Relaxed structures from a DFT study of SiCl4 adsorbed on α-cristobalite SiO2(101) with 4.9 Si-CH3 per nm²

They can include metastable forms and reference structures, such as a clean host or a free molecule. Learned potentials proposed many of the starting structures, and made any amorphous part.

A slab (C8Cl4H32O56Si33), relaxed in r2SCAN+rVV10 with the first 40 atoms held:
133
Lattice="12.8567 0 0 -2.0524 12.6918 0 0 0 30" pbc="T T F"
H 7.08 2.814 5
H 3.353 5.987 5
H -0.375 9.16 5
H 8.755 12.333 5
H 1.73 0.184 5.474
H 10.859 3.357 5.474
H 7.132 6.53 5.474
H 3.405 9.703 5.474
O 5.86 1.102 6.332
O 2.133 4.275 6.332
O 11.262 7.448 6.332
O 7.535 10.621 6.332
Si 6.589 2.542 6.355
Si 2.862 5.715 6.355
Si -0.866 8.888 6.355
Si 8.264 12.061 6.355
Si 2.254 0.294 6.843
O 9.267 0.518 6.773
Si 11.383 3.467 6.843
O 5.539 3.691 6.773
Si 7.656 6.64 6.843
O 1.812 6.864 6.773
Si 3.929 9.813 6.843
O 10.941 10.037 6.773
O 0 2.816 6.898
O 9.129 5.989 6.898
O 5.402 9.162 6.898
O 1.675 12.335 6.898
Si 5.232 0.017 7.345
O 2.383 1.84 7.29
Si 1.505 3.19 7.345
O 11.512 5.013 7.29
Si 10.634 6.363 7.345
O 7.785 8.186 7.29
Si 6.907 9.536 7.345
O 4.058 11.358 7.29
O 7.806 2.577 7.414
O 4.078 5.75 7.414
O 0.351 8.923 7.414
O 9.48 12.096 7.414
Si 9.105 1.719 7.845
Si 5.375 4.893 7.84
Si 1.648 8.066 7.841
Si 10.777 11.239 7.842
O 10.407 2.675 7.865
O 6.68 5.845 7.865
O 2.954 9.018 7.865
O -0.773 12.19 7.865
O 5.269 0.638 8.838
O 1.548 3.824 8.834
O 10.673 6.971 8.843
O 6.953 10.147 8.842
O 8.916 1.119 9.331
O 5.159 4.293 9.319
O 1.434 7.472 9.323
O 10.559 10.648 9.325
Si 4.725 0.367 10.332
O 0.24 2.114 10.305
Si 0.998 3.541 10.323
Si 10.13 6.718 10.341
Si 6.407 9.886 10.337
O 9.363 5.299 10.389
O 5.652 8.461 10.372
O 1.923 11.63 10.351
O 9.111 7.903 10.741
O 5.373 11.06 10.736
Si 9.536 1.28 10.815
O 3.69 1.529 10.758
O 7.261 3.762 10.834
Si 5.799 4.446 10.791
O -0.034 4.702 10.765
O 3.539 6.946 10.834
Si 2.076 7.625 10.796
O -0.194 10.115 10.832
Si -1.654 10.805 10.796
O 11.003 0.611 10.905
O 9.678 2.834 11.239
O 5.958 5.999 11.221
O 2.224 9.177 11.233
O -1.489 12.358 11.221
Si 12.516 1.012 11.348
Si 1.298 10.509 11.345
O 5.938 0.405 11.404
O 2.201 3.559 11.407
Si 8.745 4.16 11.364
O 11.343 6.749 11.413
Si 5.032 7.329 11.354
O 7.611 9.923 11.421
O 8.549 0.522 11.848
Si 3.525 2.724 11.849
O 4.819 3.703 11.835
O 1.103 6.872 11.839
Si 8.936 9.081 11.849
O 10.226 10.066 11.847
Si 5.196 12.24 11.839
Si -0.197 5.901 11.852
C -0.265 1.667 13.077
C 8.66 4.704 13.126
C 4.963 7.882 13.111
C 1.217 11.107 13.089
H 0.479 2.459 13.169
H 4.177 8.629 13.236
H 0.346 11.756 13.206
H 7.796 5.356 13.272
H 11.627 2.078 13.382
H 9.549 5.25 13.445
H 2.096 11.68 13.385
H 5.901 8.322 13.453
C 8.759 8.383 13.544
C 4.969 11.552 13.532
C 3.357 2.091 13.569
C -0.382 5.278 13.575
H 8.033 7.57 13.566
H 4.074 10.933 13.585
H 2.553 1.363 13.671
H 11.698 4.518 13.661
H 0.002 0.879 13.782
H 8.538 3.837 13.779
H 4.727 7.036 13.761
H 1.106 10.267 13.779
H 5.817 10.927 13.811
H 4.289 1.612 13.877
H 0.558 4.838 13.917
H 9.718 7.986 13.884
H -0.63 6.1 14.25
H 3.161 2.914 14.261
H 8.435 9.143 14.257
Cl 8.288 12.099 14.335
H 4.878 12.348 14.275
Cl -1.663 10.878 15.309
Si 9.456 11.703 15.933
Cl 11.9 0.73 16.927
Cl 8.502 10.412 17.165

A slab (C8Cl4H32O56Si33), relaxed in r2SCAN+rVV10 with the first 40 atoms held:
133
Lattice="12.8567 0 0 -2.0524 12.6918 0 0 0 30" pbc="T T F"
H 7.08 2.814 5
H 3.353 5.987 5
H -0.375 9.16 5
H 8.755 12.333 5
H 1.73 0.184 5.474
H 10.859 3.357 5.474
H 7.132 6.53 5.474
H 3.405 9.703 5.474
O 5.86 1.102 6.332
O 2.133 4.275 6.332
O 11.262 7.448 6.332
O 7.535 10.621 6.332
Si 6.589 2.542 6.355
Si 2.862 5.715 6.355
Si -0.866 8.888 6.355
Si 8.264 12.061 6.355
Si 2.254 0.294 6.843
O 9.267 0.518 6.773
Si 11.383 3.467 6.843
O 5.539 3.691 6.773
Si 7.656 6.64 6.843
O 1.812 6.864 6.773
Si 3.929 9.813 6.843
O 10.941 10.037 6.773
O 0 2.816 6.898
O 9.129 5.989 6.898
O 5.402 9.162 6.898
O 1.675 12.335 6.898
Si 5.232 0.017 7.345
O 2.383 1.84 7.29
Si 1.505 3.19 7.345
O 11.512 5.013 7.29
Si 10.634 6.363 7.345
O 7.785 8.186 7.29
Si 6.907 9.536 7.345
O 4.058 11.358 7.29
O 7.806 2.577 7.414
O 4.078 5.75 7.414
O 0.351 8.923 7.414
O 9.48 12.096 7.414
Si 9.103 1.72 7.842
Si 5.377 4.892 7.845
Si 1.648 8.066 7.84
Si 10.778 11.239 7.841
O 10.409 2.671 7.865
O 6.68 5.848 7.865
O 2.954 9.018 7.865
O -0.774 12.191 7.865
O 5.279 0.628 8.842
O 1.541 3.811 8.838
O 10.678 6.998 8.834
O 6.944 10.145 8.843
O 8.883 1.128 9.324
O 5.188 4.294 9.332
O 1.432 7.465 9.319
O 10.563 10.646 9.324
Si 4.733 0.368 10.338
Si 0.999 3.541 10.333
O 9.37 5.287 10.304
Si 10.128 6.714 10.322
Si 6.403 9.891 10.341
O 0.251 2.111 10.356
O 5.637 8.472 10.389
O 1.925 11.636 10.374
O 3.699 1.543 10.735
O 5.383 11.075 10.747
O 10.989 0.597 10.828
Si 9.529 1.286 10.795
Si 5.809 4.453 10.815
O -0.037 4.702 10.758
O 3.534 6.936 10.834
Si 2.072 7.62 10.791
O 9.095 7.874 10.765
O -0.187 10.119 10.833
Si -1.651 10.798 10.796
O 7.276 3.784 10.903
O 9.694 2.84 11.22
O 5.951 6.007 11.241
O 2.231 9.172 11.22
O -1.504 12.35 11.234
Si 12.479 0.99 11.346
Si 8.788 4.185 11.346
O 5.937 0.406 11.421
O 2.213 3.581 11.403
O 11.331 6.732 11.407
Si 5.018 7.334 11.365
O 7.617 9.922 11.413
Si 1.305 10.502 11.354
O 8.553 0.548 11.847
Si 3.522 2.722 11.838
O 4.824 3.695 11.849
Si -0.201 5.897 11.849
O 1.092 6.877 11.835
O 10.234 10.043 11.839
Si 8.933 9.073 11.852
Si 5.21 12.255 11.851
C 12.391 1.585 13.091
C 8.863 4.84 13.075
C 4.933 7.882 13.125
C 1.235 11.054 13.112
H 11.527 2.242 13.202
H 9.611 5.628 13.169
H 0.446 11.798 13.238
H 4.073 8.539 13.268
H 0.417 2.147 13.396
H 7.9 5.257 13.377
H 5.824 8.422 13.445
C 3.291 2.031 13.529
H 2.171 11.497 13.453
H 2.398 1.408 13.575
C -0.369 5.263 13.569
C 8.748 8.45 13.575
H 4.303 10.761 13.582
C 5.033 11.569 13.551
H 11.68 4.539 13.672
H 7.97 7.691 13.66
H 12.265 0.744 13.777
H 4.141 1.408 13.809
H 9.123 4.05 13.781
H 4.804 7.017 13.78
H 1.003 10.206 13.761
H 0.562 4.78 13.874
H 9.687 8.009 13.916
H 5.991 11.169 13.89
H 3.194 2.824 14.274
H -0.56 6.086 14.262
H 8.501 9.272 14.25
H 4.718 12.336 14.259
Cl 6.585 2.618 14.383
Cl 9.505 1.4 15.317
Si 7.779 2.233 15.964
Cl 8.19 3.96 16.936
Cl 6.843 0.954 17.223

A slab (C8Cl4H32O56Si33), relaxed in r2SCAN+rVV10 with the first 40 atoms held:
133
Lattice="12.8567 0 0 -2.0524 12.6918 0 0 0 30" pbc="T T F"
H 7.08 2.814 5
H 3.353 5.987 5
H -0.375 9.16 5
H 8.755 12.333 5
H 1.73 0.184 5.474
H 10.859 3.357 5.474
H 7.132 6.53 5.474
H 3.405 9.703 5.474
O 5.86 1.102 6.332
O 2.133 4.275 6.332
O 11.262 7.448 6.332
O 7.535 10.621 6.332
Si 6.589 2.542 6.355
Si 2.862 5.715 6.355
Si -0.866 8.888 6.355
Si 8.264 12.061 6.355
Si 2.254 0.294 6.843
O 9.267 0.518 6.773
Si 11.383 3.467 6.843
O 5.539 3.691 6.773
Si 7.656 6.64 6.843
O 1.812 6.864 6.773
Si 3.929 9.813 6.843
O 10.941 10.037 6.773
O 0 2.816 6.898
O 9.129 5.989 6.898
O 5.402 9.162 6.898
O 1.675 12.335 6.898
Si 5.232 0.017 7.345
O 2.383 1.84 7.29
Si 1.505 3.19 7.345
O 11.512 5.013 7.29
Si 10.634 6.363 7.345
O 7.785 8.186 7.29
Si 6.907 9.536 7.345
O 4.058 11.358 7.29
O 7.806 2.577 7.414
O 4.078 5.75 7.414
O 0.351 8.923 7.414
O 9.48 12.096 7.414
Si 9.103 1.72 7.84
Si 5.376 4.893 7.841
Si 1.648 8.066 7.841
Si 10.779 11.238 7.845
O 10.408 2.672 7.866
O 6.681 5.846 7.865
O 2.954 9.017 7.865
O -0.775 12.193 7.865
O 5.276 0.652 8.834
O 1.543 3.798 8.843
O 10.68 6.974 8.842
O 6.943 10.157 8.838
O 8.886 1.119 9.319
O 5.162 4.3 9.324
O 1.429 7.475 9.324
O 10.59 10.639 9.332
Si 4.726 0.368 10.322
Si 1.001 3.545 10.341
Si 10.135 6.713 10.338
Si 6.4 9.886 10.332
O 1.916 11.632 10.303
O 0.234 2.125 10.388
O 9.38 5.288 10.373
O 5.652 8.456 10.354
O -0.019 4.728 10.746
O 9.1 7.887 10.736
O 10.988 0.589 10.834
Si 9.527 1.273 10.791
O 3.693 1.527 10.765
O 7.267 3.773 10.834
Si 5.803 4.452 10.796
O 3.534 6.942 10.828
Si 2.074 7.632 10.795
Si -1.646 10.799 10.815
O 5.364 11.047 10.759
O -0.179 10.13 10.904
O 9.685 2.825 11.221
O 5.95 6.003 11.235
O 2.239 9.185 11.22
O -1.504 12.353 11.241
Si 5.024 7.336 11.345
Si 1.334 10.531 11.346
O 5.929 0.386 11.407
Si 12.473 0.988 11.365
O 2.214 3.575 11.413
Si 8.759 4.156 11.354
O 11.339 6.751 11.421
O 7.614 9.926 11.403
O 8.546 0.529 11.835
O 4.831 3.697 11.839
O 1.098 6.894 11.847
Si 8.924 9.067 11.839
O 10.225 10.04 11.848
Si 5.2 12.242 11.849
Si 3.531 2.726 11.852
Si -0.192 5.909 11.851
C 12.388 1.536 13.125
C 8.69 4.709 13.112
C 4.936 7.931 13.09
C 1.411 11.188 13.075
H 7.904 5.455 13.236
H 4.069 8.586 13.202
H 2.157 11.977 13.166
H 11.526 2.191 13.268
H 0.422 2.08 13.442
H 5.816 8.496 13.395
H 0.447 11.601 13.378
H 9.627 5.15 13.453
C 8.693 8.378 13.53
C 3.346 2.103 13.575
H 11.76 4.414 13.584
C -0.367 5.222 13.551
H 7.798 7.758 13.578
C 5.033 11.609 13.57
H 2.568 1.345 13.661
H 4.226 10.884 13.672
H 12.263 0.672 13.781
H 8.455 3.862 13.761
H 4.813 7.09 13.777
H 9.541 7.753 13.81
H 1.675 10.399 13.78
H 4.285 1.663 13.916
H 0.592 4.822 13.888
H 5.964 11.127 13.875
H 3.1 2.926 14.25
H -0.681 5.989 14.26
H 8.599 9.172 14.274
H 4.841 12.432 14.262
Cl -0.865 8.959 14.358
Cl 2.053 7.766 15.33
Si 0.314 8.589 15.954
Cl 0.7 10.323 16.924
Cl -0.629 7.308 17.205

A slab (C8Cl4H32O56Si33), relaxed in r2SCAN+rVV10 with the first 40 atoms held:
133
Lattice="12.8567 0 0 -2.0524 12.6918 0 0 0 30" pbc="T T F"
H 7.08 2.814 5
H 3.353 5.987 5
H -0.375 9.16 5
H 8.755 12.333 5
H 1.73 0.184 5.474
H 10.859 3.357 5.474
H 7.132 6.53 5.474
H 3.405 9.703 5.474
O 5.86 1.102 6.332
O 2.133 4.275 6.332
O 11.262 7.448 6.332
O 7.535 10.621 6.332
Si 6.589 2.542 6.355
Si 2.862 5.715 6.355
Si -0.866 8.888 6.355
Si 8.264 12.061 6.355
Si 2.254 0.294 6.843
O 9.267 0.518 6.773
Si 11.383 3.467 6.843
O 5.539 3.691 6.773
Si 7.656 6.64 6.843
O 1.812 6.864 6.773
Si 3.929 9.813 6.843
O 10.941 10.037 6.773
O 0 2.816 6.898
O 9.129 5.989 6.898
O 5.402 9.162 6.898
O 1.675 12.335 6.898
Si 5.232 0.017 7.345
O 2.383 1.84 7.29
Si 1.505 3.19 7.345
O 11.512 5.013 7.29
Si 10.634 6.363 7.345
O 7.785 8.186 7.29
Si 6.907 9.536 7.345
O 4.058 11.358 7.29
O 7.806 2.577 7.414
O 4.078 5.75 7.414
O 0.351 8.923 7.414
O 9.48 12.096 7.414
Si 9.103 1.72 7.842
Si 5.377 4.892 7.846
Si 1.647 8.066 7.839
Si 10.777 11.239 7.841
O 10.409 2.671 7.866
O 6.68 5.848 7.865
O 2.954 9.016 7.866
O -0.774 12.191 7.865
O 5.278 0.625 8.846
O 1.542 3.802 8.843
O 10.677 6.998 8.834
O 6.956 10.148 8.84
O 8.882 1.13 9.325
O 5.191 4.298 9.333
O 1.416 7.466 9.315
O 10.561 10.642 9.322
Si 4.737 0.35 10.341
Si 1.004 3.523 10.338
O 9.398 5.263 10.298
Si 10.139 6.7 10.324
Si 6.413 9.871 10.332
O 0.255 2.094 10.361
O 5.663 8.443 10.357
O 1.926 11.618 10.358
O 5.377 11.04 10.737
O 10.988 0.587 10.826
Si 9.526 1.272 10.798
O 3.705 1.517 10.762
Si 5.812 4.449 10.818
O -0.033 4.682 10.767
O 3.537 6.931 10.786
Si 2.072 7.61 10.78
O 9.095 7.845 10.78
O -0.189 10.107 10.828
Si -1.653 10.785 10.796
O 7.283 3.787 10.898
O 9.684 2.82 11.245
O 2.228 9.16 11.221
O -1.508 12.334 11.243
Si 8.795 4.179 11.348
O 5.945 5.999 11.262
Si 5.013 7.328 11.339
Si 1.303 10.492 11.346
O 5.941 0.37 11.428
Si 12.477 0.976 11.351
O 2.217 3.559 11.409
O 11.348 6.726 11.402
O 7.619 9.902 11.41
O 8.553 0.515 11.841
O 4.829 3.684 11.845
Si -0.19 5.884 11.85
O 1.111 6.854 11.831
O 10.235 10.021 11.835
Si 5.214 12.215 11.847
Si 3.532 2.71 11.852
Si 8.934 9.054 11.857
C 12.383 1.565 13.098
C 8.863 4.865 13.066
H 9.608 5.657 13.148
C 4.857 7.922 13.076
H 4.189 8.783 13.099
C 1.231 11.065 13.099
H 11.542 2.252 13.203
H 0.407 11.769 13.221
H 7.896 5.291 13.342
H 0.426 2.091 13.419
H 2.146 11.565 13.419
H 5.803 8.211 13.533
C 5.071 11.506 13.541
H 2.474 1.382 13.636
C 3.325 2.059 13.562
C -0.363 5.261 13.574
C 8.744 8.448 13.585
H 4.217 10.836 13.63
H 11.675 4.551 13.68
H 4.402 7.139 13.686
H 7.969 7.687 13.677
H 12.217 0.724 13.775
H 9.113 4.095 13.796
H 1.052 10.219 13.766
H 5.972 10.927 13.759
H 4.215 1.506 13.865
H 0.561 4.763 13.877
H 9.683 8.014 13.936
Cl 6.962 2.309 14.259
H 3.174 2.875 14.273
H -0.538 6.09 14.264
H 8.492 9.277 14.25
H 4.976 12.279 14.302
Cl 5.453 5.071 15.251
Si 6.431 3.41 15.863
Cl 8.088 3.955 16.89
Cl 5.221 2.319 17.062
